Relaxed structures: P-3m1 PtS2(0001) on P21/m V2O5(001)

2 cells of PtS2(0001) on 1 of V2O5(001), with [11-20] along [010]; the film is strained by +1.4% and −0.2% in the plane and −0.9% along its normal. The learned potential PET-MAD placed the film on the substrate, for up to three pairs of terminations. DFT then relaxed up to 6 Å on each side of the interface, with the rest of the substrate held and the rest of the film rigid, and the same atoms of each slab alone.

The interface (30 O, 10 Pt, 20 S and 12 V atoms), relaxed in r2SCAN+rVV10:
72
Lattice="3.549 0 0 0 6.2482 0 0 0 60.48" pbc="T T F"
O 2.665 1.88 7.374
O 2.66 5.883 8.755
V 2.663 1.484 8.878
O 0.885 1.509 9.49
O 2.659 3.382 9.62
V 2.659 4.907 10.175
O 0.885 5.21 10.636
O 2.659 0.82 11.118
V 0.884 1.134 11.564
O 0.885 2.663 12.093
O 2.659 4.529 12.264
V 0.884 4.567 12.868
O 0.887 0.152 12.995
O 2.662 1.953 14.366
O 0.887 4.147 14.376
O 2.662 5.948 15.746
V 2.662 1.554 15.891
O 0.887 1.559 16.491
O 2.662 3.425 16.645
V 2.662 4.974 17.176
O 0.887 5.287 17.647
O 2.662 0.85 18.09
V 0.887 1.163 18.561
O 0.887 2.712 19.093
O 2.662 4.577 19.247
V 0.887 4.583 19.847
O 0.887 0.189 19.991
O 2.662 1.99 21.362
O 0.887 4.184 21.372
O 2.66 6.009 22.75
V 2.661 1.616 22.876
O 0.885 1.625 23.482
O 2.66 3.496 23.633
V 2.659 5.034 24.166
O 0.885 5.345 24.646
O 2.659 0.927 25.1
V 0.885 1.237 25.556
O 0.885 2.769 26.105
O 2.659 4.65 26.245
V 0.885 4.671 26.835
O 0.885 0.268 26.996
O 0.885 4.247 28.347
S 0.883 2.169 30.51
S 2.659 5.341 30.529
Pt 2.658 3.242 31.724
Pt 0.884 0.123 31.758
S 0.883 4.284 32.934
S 2.659 1.184 32.95
S 0.882 2.245 35.494
S 2.656 5.369 35.494
Pt 0.881 0.169 36.708
Pt 2.655 3.293 36.708
S 2.656 1.218 37.92
S 0.881 4.342 37.92
S 0.882 2.245 40.544
S 2.656 5.369 40.544
Pt 0.881 0.169 41.757
Pt 2.655 3.293 41.757
S 2.656 1.218 42.97
S 0.881 4.342 42.97
S 0.882 2.245 45.593
S 2.656 5.369 45.593
Pt 0.881 0.169 46.807
Pt 2.655 3.293 46.807
S 2.656 1.218 48.019
S 0.881 4.342 48.019
S 0.881 2.297 50.634
S 2.655 5.421 50.634
Pt 0.88 0.225 51.836
Pt 2.654 3.349 51.836
S 2.655 1.275 53.06
S 0.88 4.399 53.06

The strained slab of P-3m1 PtS2(0001) alone (10 Pt and 20 S atoms), relaxed in r2SCAN+rVV10:
30
Lattice="3.549 0 0 0 6.2482 0 0 0 35.84" pbc="T T F"
S 0.88 2.196 6.616
S 2.654 5.32 6.616
Pt 0.879 0.122 7.84
Pt 2.654 3.245 7.84
S 2.654 1.174 9.042
S 0.88 4.298 9.043
S 0.879 2.249 11.658
S 2.654 5.373 11.658
Pt 0.879 0.173 12.872
Pt 2.653 3.297 12.872
S 2.654 1.222 14.084
S 0.879 4.346 14.084
S 0.879 2.249 16.708
S 2.654 5.373 16.708
Pt 0.879 0.173 17.921
Pt 2.653 3.297 17.921
S 2.654 1.222 19.134
S 0.879 4.346 19.134
S 0.879 2.249 21.757
S 2.654 5.373 21.757
Pt 0.879 0.173 22.971
Pt 2.653 3.297 22.971
S 2.654 1.222 24.183
S 0.879 4.346 24.183
S 0.878 2.301 26.798
S 2.653 5.425 26.798
Pt 0.878 0.229 28
Pt 2.652 3.353 28
S 2.652 1.279 29.224
S 0.878 4.403 29.224
